Relaxed point defects in Mo2P2O11 (Pnma)

Each is one defect in a periodic cell, named by the atoms that it adds and removes. Nearby atoms may have rearranged, and its site needn't be the most stable one. Unless it was free, the lattice is the bulk crystal's, which may come from another functional.

P in place of one Mo atom (Mo15O88P17, charge -1), loosely relaxed in r2SCAN:
120
Lattice="0 6.315 -10.6269 0 -6.315 -10.6269 -12.6788 0 0" pbc="T T T"
O -12.16 1.114 -19.312
O -1.493 -0.801 -18.654
O -6.916 -0.325 -18.458
Mo -6.435 1.604 -18.388
P -0.692 -1.693 -17.852
O -8.552 1.674 -17.647
O -11.95 -1.078 -17.359
O -1.108 1.565 -17.312
O -4.079 -1.658 -17.016
O -11.38 2.045 -17.049
O -5.864 1.593 -16.819
O -10.22 -2.713 -16.573
O -1.305 -2.13 -16.509
O -9.909 -0.268 -16.293
P -10.927 -1.399 -16.189
Mo -9.449 1.655 -16.158
P -1.718 1.464 -15.906
O -2.541 0.221 -15.762
Mo -3.101 -1.711 -15.677
O -2.557 2.669 -15.562
O -6.868 -1.571 -15.221
O -8.212 1.501 -15.055
O -11.62 -1.468 -14.873
O -0.529 1.4 -14.923
O -10.764 1.594 -14.457
O -4.235 -1.565 -14.363
O -1.508 -1.56 -13.865
P -12.093 1.565 -13.804
O -5.915 -3.507 -13.554
Mo -6.334 -1.573 -13.64
O -5.844 0.348 -13.59
O -5.937 2.797 -13.557
O -12.345 -3.477 -13.041
O -12.417 2.825 -13.031
Mo -0.026 4.777 -12.968
Mo -0.057 -1.557 -12.942
O -12.332 0.377 -12.891
P -5.974 -4.761 -12.698
O -7.797 -1.542 -12.724
P -5.98 1.557 -12.685
O -7.79 4.77 -12.724
O -10.644 -1.571 -12.252
O -7.469 -4.858 -12.192
O -7.463 1.487 -12.159
O -10.683 4.73 -12.176
O -2.28 1.639 -11.893
O -2.113 -4.684 -11.827
O -5.223 4.692 -11.752
O -5.304 -1.5 -11.732
O -5.058 -4.745 -11.526
O -5.041 1.589 -11.523
O -0.591 -1.591 -11.363
O -0.615 4.777 -11.414
O -9.204 -3.513 -11.12
O -9.207 2.807 -11.063
O -9.268 -5.963 -10.983
Mo -9.508 -1.587 -10.953
O -9.259 0.356 -10.982
P -8.353 -4.751 -10.888
P -8.352 1.567 -10.864
Mo -9.524 4.732 -10.888
P -4.401 -1.544 -10.562
Mo -3.156 -4.721 -10.519
O -3.54 -2.765 -10.456
Mo -3.169 1.595 -10.488
P -4.359 4.761 -10.549
O -3.442 5.951 -10.48
O -3.5 -0.319 -10.412
O -3.539 3.496 -10.308
O -7.682 -1.573 -9.895
O -7.674 4.744 -9.9
O -7.516 -4.704 -9.674
O -7.503 1.6 -9.655
O -10.473 -1.641 -9.603
O -11.909 1.462 -9.645
O -10.458 4.671 -9.523
O -2.195 -4.611 -9.168
O -5.261 -1.515 -9.227
O -1.967 1.555 -9.247
O -5.259 4.876 -9.248
O -5.008 -4.738 -8.7
P -6.75 -1.551 -8.722
O -4.943 1.559 -8.682
P -6.737 4.782 -8.727
Mo -12.673 1.485 -8.16
O -0.411 -0.479 -8.125
O -0.133 -2.898 -7.956
O -0.222 3.359 -8.001
O -6.791 3.535 -7.864
O -6.843 -2.773 -7.832
O -6.894 -0.32 -7.841
Mo -6.406 1.597 -7.778
P -12.4 -4.405 -7.513
P -0.144 -1.58 -7.135
O -11.377 1.344 -7.021
O -8.544 1.674 -7.028
O -11.338 -1.425 -6.644
O -1.527 1.478 -6.561
O -3.865 -1.751 -6.425
O -5.89 1.592 -6.192
O -1.09 -1.646 -5.985
Mo -9.569 1.766 -5.63
O -9.571 -2.665 -5.355
O -9.63 -0.212 -5.38
P -10.494 -1.464 -5.28
P -2.085 1.502 -5.19
Mo -3.007 -1.708 -4.996
O -2.831 0.216 -4.844
O -3.044 2.634 -4.831
O -6.84 -1.573 -4.589
O -8.459 2.091 -4.436
O -11.143 1.647 -4.256
O -11.466 -1.503 -4.158
O -0.942 1.6 -4.12
O -4.226 -1.77 -3.787
O -1.458 -1.566 -3.316
P -12.288 1.616 -3.307
Mo -6.328 -1.588 -3.003
O -5.82 0.333 -2.971
O -12.324 0.389 -2.413
